Relaxed structures from a DFT study of interstitial H next to interstitial N in AlN (P63mc)

They can include metastable forms and reference structures, such as a clean host or a free molecule. Learned potentials proposed many of the starting structures, and made any amorphous part.

A periodic cell (Al150HN151, charge +1, net moment 1 μB), relaxed in DD-r2SCAN (23.6% exact exchange):
302
Lattice="15.468 0 0 -7.734 13.3956 0 0 0 14.8518" pbc="T T T"
Al 3.093 7.137 0.001
Al -4.642 9.827 -0.001
Al 4.64 9.817 0.001
Al 7.732 9.826 -0.001
Al 6.183 12.507 -0.001
H 1.895 13.161 1.328
N 2.9 13.025 1.45
N -0.001 1.778 1.889
N 3.095 1.781 1.889
N 6.19 1.778 1.891
N 9.248 1.87 1.87
N 12.42 1.861 1.868
N -1.531 4.48 1.882
N 1.549 4.452 1.888
N 4.639 4.453 1.889
N 7.717 4.486 1.883
N 10.829 4.482 1.886
N -3.093 7.15 1.889
N -0.01 7.108 1.885
N 3.094 7.118 1.893
N 6.19 7.122 1.887
N 9.278 7.151 1.889
N 1.501 9.712 1.892
N 4.67 9.746 1.895
N -4.641 9.827 1.891
N -1.547 9.82 1.896
N 7.732 9.823 1.896
N -6.186 12.504 1.889
N -3.092 12.504 1.888
N 0.037 12.483 1.904
N 6.169 12.493 1.901
N 3.064 11.958 2.239
Al 1.549 0.893 2.474
Al 4.638 0.893 2.475
Al 7.732 0.907 2.488
Al 13.922 0.899 2.479
Al 10.85 1.19 2.497
Al 0.003 3.568 2.471
Al 3.094 3.565 2.474
Al 6.185 3.571 2.472
Al 9.256 3.636 2.472
Al 12.4 3.631 2.471
Al -1.553 6.248 2.476
Al 1.544 6.232 2.475
Al 4.642 6.234 2.475
Al 7.734 6.256 2.476
Al 10.826 6.268 2.473
Al -3.101 8.932 2.477
Al -0.041 8.859 2.483
Al 3.093 8.889 2.486
Al 6.214 8.88 2.483
Al 9.284 8.934 2.476
Al -4.641 11.61 2.475
Al -1.567 11.607 2.477
Al 7.753 11.609 2.478
Al 1.353 11.373 2.643
Al 4.805 11.446 2.593
N 10.829 0.88 4.331
N 1.546 0.89 4.365
N 4.641 0.889 4.366
N 7.737 0.884 4.373
N 13.918 0.885 4.369
N -0.003 3.567 4.362
N 3.094 3.566 4.365
N 6.19 3.568 4.362
N 9.282 3.57 4.363
N 12.371 3.568 4.362
N -1.554 6.245 4.366
N 1.543 6.243 4.367
N 4.642 6.243 4.367
N 7.737 6.247 4.366
N 10.826 6.253 4.363
N -3.096 8.93 4.367
N -0.009 8.912 4.376
N 3.091 8.921 4.382
N 6.192 8.916 4.375
N 9.281 8.93 4.366
N -4.641 11.608 4.364
N -1.55 11.607 4.367
N 4.676 11.574 4.441
N 7.736 11.607 4.368
N 1.499 11.562 4.47
Al 0.003 1.785 4.95
Al 10.827 4.471 4.949
Al 3.092 12.475 4.948
Al 3.093 1.783 4.952
Al 6.182 1.786 4.952
Al 9.274 1.786 4.959
Al 12.384 1.785 4.961
Al -1.545 4.462 4.953
Al 1.546 4.457 4.951
Al 4.64 4.458 4.951
Al 7.731 4.464 4.953
Al -3.096 7.144 4.952
Al -0.006 7.125 4.96
Al 3.093 7.125 4.956
Al 6.19 7.13 4.959
Al 9.28 7.145 4.952
Al -4.642 9.823 4.953
Al -1.553 9.817 4.959
Al 1.537 9.769 5.017
Al 4.646 9.783 4.998
Al 7.736 9.819 4.957
Al -6.183 12.501 4.954
Al -3.1 12.501 4.954
Al -0.029 12.504 4.998
Al 6.209 12.503 4.988
N 0 1.784 6.838
N 3.093 1.783 6.841
N 6.186 1.785 6.84
N 9.284 1.782 6.842
N 12.37 1.781 6.843
N -1.547 4.462 6.839
N 1.546 4.46 6.84
N 4.64 4.46 6.84
N 7.732 4.463 6.839
N 10.827 4.467 6.835
N -3.094 7.144 6.841
N -0.002 7.137 6.847
N 3.093 7.134 6.845
N 6.186 7.139 6.846
N 9.28 7.145 6.841
N -4.641 9.824 6.842
N -1.548 9.822 6.847
N 7.733 9.822 6.845
N -6.187 12.501 6.842
N -3.095 12.5 6.843
N 3.092 12.501 6.841
N 1.545 9.804 6.886
N 4.639 9.809 6.874
N -0.01 12.503 6.873
N 6.193 12.502 6.865
Al 1.547 0.891 7.427
Al 4.638 0.891 7.428
Al 7.727 0.897 7.432
Al 10.827 0.887 7.436
Al 13.927 0.895 7.429
Al 0.001 3.57 7.425
Al 3.093 3.568 7.426
Al 6.185 3.571 7.426
Al 9.281 3.577 7.419
Al 12.373 3.577 7.42
Al -1.551 6.248 7.428
Al 1.545 6.243 7.431
Al 4.64 6.244 7.43
Al 7.735 6.25 7.427
Al 10.826 6.254 7.424
Al -3.097 8.929 7.429
Al -0.012 8.918 7.444
Al 6.195 8.921 7.439
Al 9.281 8.93 7.428
Al -4.642 11.608 7.43
Al -1.558 11.604 7.441
Al 1.545 11.604 7.436
Al 4.64 11.605 7.434
Al 7.741 11.605 7.436
Al 3.095 8.91 7.452
N 1.547 0.892 9.317
N 4.639 0.892 9.318
N 7.727 0.897 9.314
N 10.826 0.894 9.331
N 13.926 0.896 9.312
N 0 3.572 9.315
N 3.093 3.571 9.317
N 6.185 3.572 9.315
N 9.279 3.582 9.304
N 12.374 3.581 9.304
N 1.546 6.249 9.32
N 4.64 6.249 9.32
N -1.549 6.253 9.315
N 7.733 6.254 9.315
N 10.826 6.257 9.312
N -3.096 8.932 9.318
N -0.008 8.926 9.327
N 3.094 8.921 9.331
N 6.192 8.928 9.324
N 9.281 8.933 9.318
N -4.641 11.61 9.319
N -1.553 11.607 9.325
N 1.549 11.611 9.333
N 4.637 11.611 9.331
N 7.738 11.608 9.321
Al 0.004 1.789 9.901
Al 3.093 1.786 9.901
Al 6.181 1.789 9.902
Al 9.266 1.801 9.879
Al 12.387 1.8 9.879
Al -1.545 4.469 9.896
Al 1.547 4.463 9.902
Al 4.639 4.464 9.902
Al 7.729 4.471 9.894
Al 10.827 4.473 9.89
Al -3.095 7.147 9.899
Al -0.001 7.139 9.904
Al 3.093 7.135 9.91
Al 6.186 7.142 9.903
Al 9.28 7.147 9.899
Al -4.642 9.825 9.903
Al -1.552 9.822 9.908
Al 1.544 9.813 9.897
Al 4.642 9.815 9.898
Al 7.737 9.823 9.906
Al -6.185 12.504 9.904
Al -3.098 12.504 9.905
Al -0.009 12.507 9.893
Al 3.094 12.503 9.914
Al 6.195 12.507 9.892
N 0.003 1.789 11.791
N 3.093 1.787 11.792
N 6.183 1.789 11.794
N 9.255 1.815 11.758
N 12.397 1.813 11.757
N -1.541 4.474 11.784
N 1.548 4.465 11.792
N 4.638 4.465 11.792
N 7.725 4.477 11.783
N 10.827 4.476 11.78
N 0.001 7.143 11.793
N 3.093 7.141 11.799
N 6.183 7.146 11.792
N -3.094 7.15 11.789
N 9.279 7.151 11.789
N -4.641 9.827 11.794
N -1.548 9.826 11.797
N 1.545 9.813 11.785
N 4.641 9.816 11.787
N 7.733 9.828 11.797
N -6.186 12.505 11.795
N -3.096 12.505 11.796
N -0.01 12.509 11.784
N 3.095 12.517 11.838
N 6.197 12.51 11.782
Al 10.826 0.971 12.281
Al 1.516 11.591 12.336
Al 4.675 11.593 12.336
Al 1.548 0.896 12.376
Al 4.638 0.896 12.376
Al 7.73 0.9 12.365
Al 13.924 0.901 12.365
Al 0.001 3.576 12.373
Al 3.093 3.572 12.375
Al 6.185 3.577 12.373
Al 9.273 3.599 12.356
Al 12.38 3.594 12.361
Al 1.546 6.248 12.377
Al 4.64 6.249 12.377
Al -1.548 6.257 12.371
Al 7.732 6.26 12.371
Al 10.827 6.262 12.37
Al -3.096 8.933 12.377
Al -0.005 8.925 12.373
Al 3.093 8.925 12.376
Al 6.19 8.927 12.375
Al 9.28 8.935 12.377
Al -4.642 11.611 12.377
Al -1.554 11.611 12.374
Al 7.739 11.613 12.377
N 10.822 1.012 14.139
N 9.272 3.617 14.246
N 1.545 11.604 14.231
N 4.653 11.606 14.24
N 1.545 0.895 14.267
N 4.643 0.894 14.268
N 7.744 0.892 14.269
N 13.912 0.896 14.263
N -0.001 3.573 14.265
N 3.094 3.57 14.266
N 6.189 3.573 14.266
N 12.379 3.604 14.251
N 1.546 6.249 14.268
N 4.64 6.249 14.268
N -1.548 6.261 14.26
N 7.731 6.266 14.26
N 10.826 6.269 14.262
N -3.095 8.937 14.268
N -0.002 8.93 14.264
N 3.093 8.931 14.273
N 6.186 8.934 14.266
N 9.278 8.939 14.268
N -4.641 11.613 14.269
N -1.546 11.61 14.271
N 7.728 11.615 14.273
Al 3.113 12.584 14.449
Al -0.001 1.788 14.848
Al 3.093 1.786 14.85
Al 6.187 1.788 14.849
Al 9.271 1.847 14.803
Al 12.379 1.825 14.815
Al -1.54 4.48 14.842
Al 1.548 4.462 14.849
Al 4.638 4.462 14.849
Al 7.723 4.487 14.843
Al 10.828 4.489 14.838
Al 0 7.14 14.845
Al 6.184 7.146 14.847
Al -3.093 7.152 14.847
Al 9.278 7.154 14.847
Al 1.544 9.814 14.848
Al -6.187 12.506 14.848
Al -3.097 12.506 14.847
Al -0.001 12.493 14.833
Al -1.548 9.82 14.85

A periodic cell (Al150HN151), relaxed in DD-r2SCAN (23.6% exact exchange):
302
Lattice="15.468 0 0 -7.734 13.3956 0 0 0 14.8518" pbc="T T T"
Al -0.011 1.782 -0.001
Al 3.092 1.785 0
Al 6.195 1.782 0
Al -1.548 4.468 -0.001
Al 1.545 4.461 0.001
Al 4.639 4.462 0.001
Al 7.729 4.477 0
Al -3.093 7.147 0
Al 3.093 7.144 0.001
Al 6.185 7.145 -0.001
Al 9.279 7.149 -0.001
Al -4.641 9.826 0.001
Al -1.544 9.821 -0.001
Al 7.731 9.825 -0.001
Al -6.19 12.504 -0.001
Al -3.093 12.504 -0.001
H 1.935 13.174 1.162
N 2.933 13.032 1.263
N -0.005 1.777 1.892
N 3.093 1.782 1.891
N 6.191 1.779 1.893
N 9.264 1.838 1.902
N 12.393 1.819 1.894
N -1.542 4.471 1.889
N 1.546 4.458 1.891
N 4.639 4.459 1.891
N 7.725 4.479 1.89
N 10.828 4.477 1.892
N -3.092 7.149 1.891
N -0.004 7.129 1.889
N 3.093 7.138 1.894
N 6.188 7.134 1.889
N 9.28 7.15 1.891
N -4.64 9.826 1.892
N -1.544 9.824 1.894
N 1.527 9.783 1.89
N 4.658 9.79 1.888
N 7.733 9.823 1.894
N -6.188 12.502 1.89
N -3.088 12.503 1.89
N 0.042 12.487 1.902
N 6.165 12.489 1.898
Al 1.545 0.892 2.474
Al 4.641 0.893 2.475
Al 7.742 0.903 2.491
Al 13.911 0.891 2.482
Al 10.848 0.981 2.531
Al -0.003 3.568 2.472
Al 3.093 3.568 2.475
Al 6.188 3.571 2.473
Al 9.27 3.602 2.484
Al 12.382 3.592 2.479
Al -1.55 6.249 2.475
Al 1.546 6.243 2.475
Al 4.64 6.245 2.474
Al 7.734 6.255 2.477
Al 10.828 6.26 2.475
Al -3.095 8.933 2.477
Al -0.014 8.899 2.479
Al 3.095 8.923 2.483
Al 6.198 8.907 2.479
Al 9.282 8.933 2.476
Al -4.639 11.611 2.475
Al -1.546 11.612 2.477
Al 7.738 11.61 2.477
N 3.086 12.29 2.492
Al 1.457 11.474 2.648
Al 4.726 11.511 2.599
N 1.547 0.892 4.365
N 4.639 0.892 4.366
N 7.735 0.889 4.382
N 13.917 0.888 4.377
N 10.827 0.956 4.417
N -0.001 3.57 4.364
N 3.093 3.569 4.366
N 6.186 3.572 4.365
N 9.274 3.59 4.376
N 12.378 3.585 4.371
N 1.544 6.245 4.367
N 4.641 6.246 4.366
N -1.55 6.251 4.366
N 7.734 6.254 4.367
N 10.827 6.259 4.365
N -3.095 8.932 4.367
N -0.007 8.913 4.373
N 3.091 8.925 4.381
N 6.191 8.917 4.372
N 9.281 8.932 4.367
N -4.641 11.61 4.365
N -1.556 11.61 4.369
N 7.741 11.609 4.369
N 1.476 11.552 4.502
N 4.694 11.562 4.468
Al 0.001 1.785 4.949
Al 3.089 12.505 4.863
Al 3.092 1.785 4.951
Al 6.183 1.788 4.952
Al 9.272 1.807 4.973
Al 12.383 1.805 4.975
Al -1.544 4.469 4.951
Al 1.546 4.46 4.95
Al 4.639 4.461 4.951
Al 7.728 4.472 4.953
Al 10.827 4.474 4.95
Al -3.094 7.146 4.951
Al -0.005 7.131 4.955
Al 3.093 7.132 4.952
Al 6.188 7.136 4.955
Al 9.28 7.147 4.951
Al -4.641 9.824 4.951
Al -1.549 9.821 4.954
Al 1.534 9.778 5.014
Al 4.647 9.79 4.999
Al 7.734 9.822 4.952
Al -6.184 12.502 4.951
Al -3.1 12.503 4.952
Al -0.03 12.504 5.001
Al 6.206 12.502 4.989
N 0.005 1.789 6.838
N 3.092 1.785 6.842
N 6.179 1.79 6.84
N -1.543 4.468 6.84
N 1.547 4.462 6.841
N 4.638 4.462 6.841
N 7.727 4.47 6.842
N 10.827 4.472 6.839
N -3.094 7.146 6.842
N -0.002 7.137 6.845
N 3.093 7.132 6.843
N 6.186 7.139 6.845
N 9.279 7.146 6.842
N -4.641 9.824 6.842
N -1.549 9.822 6.844
N 7.734 9.822 6.843
N -6.185 12.503 6.842
N -3.098 12.503 6.843
N 3.092 12.505 6.815
N 9.271 1.795 6.859
N 12.382 1.794 6.86
N 1.544 9.797 6.888
N 4.64 9.802 6.877
N -0.019 12.508 6.878
N 6.2 12.506 6.869
Al 1.547 0.893 7.427
Al 4.637 0.893 7.428
Al 7.722 0.901 7.429
Al 10.826 0.887 7.408
Al 13.93 0.898 7.427
Al 0 3.572 7.426
Al 3.092 3.57 7.427
Al 6.184 3.573 7.427
Al 9.279 3.585 7.421
Al 12.375 3.583 7.422
Al -1.549 6.25 7.428
Al 1.545 6.245 7.429
Al 4.64 6.246 7.428
Al 7.734 6.252 7.428
Al 10.827 6.256 7.426
Al -3.096 8.93 7.428
Al -0.012 8.919 7.44
Al 3.095 8.909 7.445
Al 6.195 8.922 7.436
Al 9.281 8.931 7.427
Al -4.642 11.609 7.429
Al -1.559 11.605 7.437
Al 1.551 11.611 7.406
Al 4.632 11.611 7.407
Al 7.742 11.606 7.432
N 1.548 0.893 9.318
N 4.637 0.893 9.319
N 7.72 0.899 9.309
N 10.826 0.895 9.315
N 13.932 0.897 9.307
N 0 3.573 9.317
N 3.093 3.571 9.318
N 6.185 3.573 9.318
N 9.279 3.59 9.305
N 12.374 3.588 9.305
N 1.545 6.248 9.32
N 4.64 6.248 9.319
N -1.549 6.253 9.318
N 7.734 6.255 9.317
N 10.827 6.257 9.316
N -3.097 8.931 9.318
N -0.012 8.923 9.322
N 3.095 8.915 9.323
N 6.196 8.925 9.32
N 9.282 8.931 9.318
N -4.641 11.609 9.319
N -1.558 11.604 9.321
N 1.547 11.609 9.316
N 4.639 11.609 9.315
N 7.743 11.605 9.318
Al 0.003 1.788 9.903
Al 3.092 1.786 9.904
Al 6.181 1.789 9.904
Al 9.264 1.801 9.861
Al 12.388 1.8 9.862
Al -1.546 4.468 9.901
Al 1.546 4.463 9.904
Al 4.639 4.463 9.904
Al 7.73 4.47 9.899
Al 10.827 4.472 9.896
Al -3.095 7.146 9.902
Al -0.002 7.139 9.905
Al 3.093 7.135 9.908
Al 6.187 7.141 9.904
Al 9.28 7.146 9.902
Al -4.641 9.824 9.903
Al -1.552 9.821 9.906
Al 1.543 9.811 9.877
Al 4.643 9.813 9.88
Al 7.737 9.822 9.905
Al -6.185 12.503 9.904
Al -3.098 12.503 9.905
Al -0.01 12.507 9.876
Al 3.094 12.502 9.89
Al 6.196 12.507 9.876
N 9.248 1.815 11.735
N 12.401 1.811 11.737
N 0.003 1.788 11.793
N 3.093 1.786 11.795
N 6.182 1.788 11.795
N -1.543 4.471 11.79
N 1.546 4.463 11.794
N 4.638 4.464 11.795
N 7.726 4.474 11.788
N 10.827 4.47 11.786
N -3.094 7.147 11.793
N 0 7.139 11.794
N 3.093 7.137 11.796
N 6.185 7.141 11.793
N 9.28 7.148 11.793
N -4.641 9.825 11.795
N -1.548 9.824 11.796
N 1.544 9.801 11.761
N 4.643 9.804 11.766
N 7.734 9.825 11.795
N -6.184 12.504 11.795
N -3.098 12.504 11.796
N -0.017 12.51 11.764
N 3.097 12.507 11.814
N 6.204 12.51 11.763
Al 10.823 0.97 12.25
Al 1.508 11.583 12.301
Al 4.684 11.584 12.304
Al 1.546 0.894 12.379
Al 4.639 0.895 12.379
Al 7.736 0.898 12.362
Al 13.917 0.897 12.362
Al -0.001 3.573 12.377
Al 3.092 3.571 12.378
Al 6.186 3.574 12.378
Al 9.274 3.585 12.364
Al 12.378 3.58 12.37
Al 1.546 6.247 12.38
Al 4.64 6.248 12.38
Al -1.548 6.252 12.378
Al 7.733 6.255 12.377
Al 10.827 6.255 12.376
Al -3.095 8.931 12.379
Al -0.002 8.924 12.373
Al 3.093 8.926 12.366
Al 6.189 8.925 12.373
Al 9.281 8.932 12.379
Al -4.641 11.61 12.38
Al -1.552 11.612 12.372
Al 7.738 11.613 12.376
N 10.817 1.011 14.082
N 1.524 11.583 14.172
N 4.675 11.586 14.189
N 1.543 0.894 14.27
N 4.643 0.894 14.27
N 7.749 0.889 14.265
N 13.905 0.889 14.261
N -0.003 3.57 14.269
N 3.093 3.57 14.269
N 6.188 3.571 14.27
N 9.273 3.601 14.256
N 12.376 3.585 14.262
N 1.547 6.248 14.27
N 4.639 6.249 14.27
N -1.548 6.254 14.267
N 7.732 6.26 14.266
N 10.827 6.261 14.266
N -3.094 8.934 14.27
N 0 8.928 14.264
N 3.094 8.932 14.262
N 6.187 8.929 14.263
N 9.28 8.935 14.269
N -4.641 11.612 14.27
N -1.546 11.61 14.268
N 7.73 11.614 14.27
Al 3.118 12.549 14.381
Al 9.292 1.821 14.829
Al 12.35 1.791 14.837
Al 10.828 4.475 14.848
Al 0 7.142 14.85
Al 1.548 9.83 14.843
Al 4.641 9.825 14.846
Al 0.01 12.487 14.832
Al 6.174 12.499 14.85

A periodic cell (Al150HN151, charge -2), relaxed in DD-r2SCAN (23.6% exact exchange):
302
Lattice="15.468 0 0 -7.734 13.3956 0 0 0 14.8518" pbc="T T T"
Al 0.003 1.772 0.012
Al 3.085 1.778 0.008
Al 6.185 1.786 0.002
Al 9.283 1.785 0.001
Al 12.379 1.782 0.002
Al -1.546 4.46 0.008
Al 1.546 4.461 0.01
Al 4.639 4.466 0.006
Al 7.733 4.467 0.002
Al 10.83 4.463 0.001
Al -3.093 7.146 0.007
Al 0.001 7.143 0.008
Al 3.096 7.147 0.01
Al 6.19 7.155 0.008
Al -1.548 9.822 0.007
Al 1.552 9.825 0.008
Al 4.654 9.828 0.012
Al 0.002 12.501 0.001
Al 3.099 12.501 0.002
N 7.763 9.804 1.812
N -6.156 12.487 1.812
N 6.138 12.53 1.823
N 0.005 1.772 1.903
N 3.089 1.779 1.89
N 6.188 1.79 1.889
N 9.276 1.788 1.887
N 12.366 1.793 1.883
N -1.546 4.463 1.898
N 1.545 4.464 1.898
N 4.639 4.466 1.892
N 7.731 4.462 1.889
N 10.826 4.462 1.887
N -3.094 7.147 1.897
N 0 7.144 1.897
N 3.094 7.146 1.898
N 9.283 7.119 1.86
N 6.191 7.151 1.89
N -4.635 9.82 1.866
N -1.55 9.822 1.897
N 1.549 9.823 1.898
N 4.655 9.826 1.903
N -3.07 12.513 1.86
N 0.002 12.505 1.887
N 3.083 12.506 1.883
Al 9.275 8.916 2.44
Al -4.631 11.621 2.44
Al 1.539 0.837 2.524
Al 4.637 0.893 2.474
Al 7.732 0.894 2.475
Al 10.828 0.893 2.477
Al 13.919 0.879 2.502
Al 0.001 3.555 2.49
Al 3.091 3.562 2.481
Al 6.185 3.573 2.477
Al 9.279 3.573 2.475
Al 12.371 3.568 2.48
Al 10.824 6.249 2.473
Al -1.55 6.251 2.484
Al 1.548 6.25 2.484
Al 4.648 6.258 2.481
Al 7.732 6.254 2.474
Al -3.112 8.941 2.501
Al -0.002 8.933 2.484
Al 3.109 8.938 2.49
Al 6.232 8.965 2.524
Al -1.547 11.613 2.473
Al 1.549 11.614 2.48
Al 4.652 11.618 2.502
Al 7.695 11.632 2.457
N 7.08 11.108 4.152
N 7.841 12.426 4.152
N 9.289 8.807 4.299
N -4.53 11.663 4.299
N 4.669 0.916 4.369
N 7.729 0.897 4.368
N 10.788 0.916 4.37
N 1.632 0.974 4.4
N 13.821 0.989 4.376
N -0.005 3.571 4.376
N 3.106 3.598 4.37
N 6.187 3.572 4.371
N 9.275 3.573 4.368
N 12.353 3.6 4.369
N 4.624 6.228 4.37
N 7.729 6.215 4.369
N 10.833 6.232 4.364
N -1.556 6.26 4.373
N 1.541 6.254 4.374
N 6.159 8.816 4.4
N -0.013 8.933 4.373
N 3.092 8.935 4.376
N -3.139 8.956 4.387
N -1.528 11.614 4.364
N 1.511 11.614 4.369
N 4.507 11.648 4.376
Al -0.001 1.735 4.933
Al -1.552 4.464 4.947
Al 1.543 4.46 4.949
Al 9.283 7.101 4.941
Al -3.113 7.168 4.947
Al 3.096 7.15 4.949
Al -1.577 9.828 4.947
Al 1.545 9.829 4.947
Al 4.684 9.85 4.933
Al -3.055 12.522 4.941
Al 6.138 12.531 4.895
Al 3.129 1.823 4.965
Al 6.195 1.794 4.956
Al 9.263 1.796 4.955
Al 12.324 1.824 4.962
Al 4.639 4.465 4.956
Al 7.731 4.454 4.956
Al 10.82 4.47 4.954
Al -0.007 7.148 4.951
Al 6.173 7.095 4.965
Al 7.796 9.724 5.018
Al -4.787 9.908 4.963
Al -6.07 12.498 5.018
Al -0.008 12.506 4.954
Al 3.035 12.527 4.962
H 9.113 10.813 5.396
N -0.002 1.79 6.842
N 9.272 1.791 6.849
N -1.553 4.468 6.843
N 1.547 4.468 6.846
N 10.822 4.464 6.849
N -3.097 7.142 6.844
N -0.003 7.146 6.845
N 3.09 7.142 6.846
N 9.281 7.13 6.845
N -1.547 9.827 6.844
N 1.541 9.827 6.843
N 4.636 9.823 6.842
N -3.081 12.51 6.845
N -0.002 12.508 6.849
N 6.194 12.498 6.817
N 3.117 1.81 6.863
N 6.193 1.79 6.85
N 12.355 1.795 6.858
N 4.642 4.464 6.85
N 7.733 4.458 6.85
N 6.178 7.112 6.863
N -4.639 9.823 6.875
N 7.711 9.763 6.927
N 3.076 12.514 6.858
N -6.147 12.553 6.927
Al 1.556 0.926 7.434
Al 4.644 0.897 7.431
Al 7.732 0.894 7.432
Al 10.819 0.898 7.433
Al 13.921 0.886 7.397
Al -0.005 3.57 7.413
Al 3.095 3.583 7.435
Al 6.185 3.573 7.433
Al 9.278 3.572 7.432
Al 12.372 3.575 7.43
Al 4.632 6.244 7.435
Al 7.733 6.246 7.431
Al 10.827 6.25 7.426
Al -1.551 6.252 7.421
Al 1.543 6.253 7.424
Al -3.098 8.932 7.415
Al -0.003 8.933 7.421
Al 3.093 8.935 7.413
Al 6.163 8.906 7.434
Al 9.284 8.919 7.448
Al -4.629 11.612 7.448
Al -1.546 11.61 7.426
Al 1.543 11.61 7.43
Al 4.646 11.612 7.397
Al 7.754 11.598 7.388
N 1.549 0.915 9.33
N 4.645 0.896 9.324
N 7.734 0.894 9.324
N 10.822 0.896 9.323
N 13.919 0.895 9.301
N -0.002 3.579 9.311
N 3.093 3.581 9.326
N 6.185 3.573 9.325
N 9.28 3.572 9.324
N 12.374 3.576 9.321
N 4.632 6.247 9.326
N 7.733 6.246 9.324
N 10.83 6.247 9.32
N -1.546 6.251 9.316
N 1.544 6.253 9.32
N -3.085 8.925 9.315
N 0 8.929 9.316
N 3.086 8.929 9.311
N 6.169 8.916 9.33
N 9.289 8.918 9.336
N -4.625 11.608 9.336
N -1.542 11.609 9.32
N 1.543 11.607 9.321
N 4.637 11.61 9.301
N 7.734 11.609 9.302
Al -0.005 1.791 9.89
Al 3.096 1.793 9.903
Al 6.188 1.787 9.906
Al 9.28 1.786 9.906
Al 12.376 1.785 9.891
Al -1.545 4.467 9.9
Al 1.542 4.467 9.903
Al 4.638 4.466 9.91
Al 7.733 4.464 9.906
Al 10.829 4.464 9.903
Al -3.092 7.144 9.898
Al -0.002 7.145 9.901
Al 3.09 7.147 9.903
Al 6.182 7.139 9.903
Al 9.282 7.137 9.905
Al -4.633 9.819 9.895
Al -1.546 9.822 9.898
Al 1.546 9.821 9.9
Al 4.633 9.825 9.89
Al 7.728 9.82 9.873
Al -6.188 12.509 9.873
Al -3.087 12.505 9.905
Al 0.001 12.502 9.903
Al 3.095 12.501 9.891
Al 6.189 12.501 9.876
N -0.003 1.792 11.779
N 3.098 1.791 11.79
N 6.19 1.788 11.794
N 9.28 1.786 11.795
N 12.372 1.788 11.781
N -1.545 4.466 11.793
N 1.545 4.466 11.796
N 4.639 4.465 11.799
N 7.733 4.462 11.794
N 10.828 4.462 11.792
N -3.09 7.141 11.789
N 0 7.144 11.794
N 3.092 7.145 11.796
N 6.185 7.138 11.79
N 9.282 7.133 11.79
N -4.632 9.818 11.78
N -1.543 9.822 11.789
N 1.547 9.821 11.793
N 4.634 9.823 11.779
N 7.733 9.82 11.769
N -6.185 12.505 11.769
N -3.084 12.507 11.79
N 0.003 12.503 11.792
N 3.091 12.503 11.781
N 6.182 12.505 11.769
Al 7.733 11.61 12.348
Al 1.544 0.894 12.36
Al 4.64 0.896 12.376
Al 7.734 0.892 12.379
Al 10.83 0.891 12.372
Al 13.922 0.894 12.363
Al -0.001 3.568 12.383
Al 3.092 3.571 12.383
Al 6.186 3.572 12.381
Al 9.281 3.572 12.379
Al 12.376 3.569 12.376
Al -1.546 6.25 12.381
Al 7.731 6.25 12.376
Al 10.831 6.249 12.376
Al 1.547 6.251 12.383
Al 4.64 6.253 12.383
Al -3.091 8.928 12.374
Al 0.001 8.93 12.381
Al 3.096 8.933 12.383
Al 6.185 8.931 12.36
Al 9.283 8.929 12.353
Al -4.638 11.608 12.353
Al -1.543 11.607 12.376
Al 1.55 11.609 12.376
Al 4.64 11.608 12.363
N 1.546 0.897 14.241
N 13.921 0.903 14.242
N 6.183 8.929 14.241
N 9.292 8.921 14.231
N -4.627 11.604 14.231
N 4.632 11.604 14.242
N 7.73 11.612 14.226
N 4.641 0.897 14.259
N 7.733 0.893 14.266
N 10.828 0.893 14.259
N 0.001 3.568 14.273
N 3.092 3.572 14.271
N 6.186 3.572 14.268
N 9.28 3.572 14.266
N 12.376 3.572 14.264
N -1.545 6.249 14.272
N 7.73 6.248 14.259
N 10.835 6.247 14.261
N 1.548 6.25 14.273
N 4.64 6.252 14.271
N -3.086 8.926 14.259
N 0.003 8.929 14.272
N 3.097 8.932 14.273
N -1.539 11.605 14.261
N 1.547 11.608 14.264
Al 9.281 7.141 14.836
Al -4.64 9.823 14.836
Al 7.741 9.821 14.818
Al -6.182 12.497 14.818
Al -3.091 12.503 14.836
Al 6.179 12.507 14.826
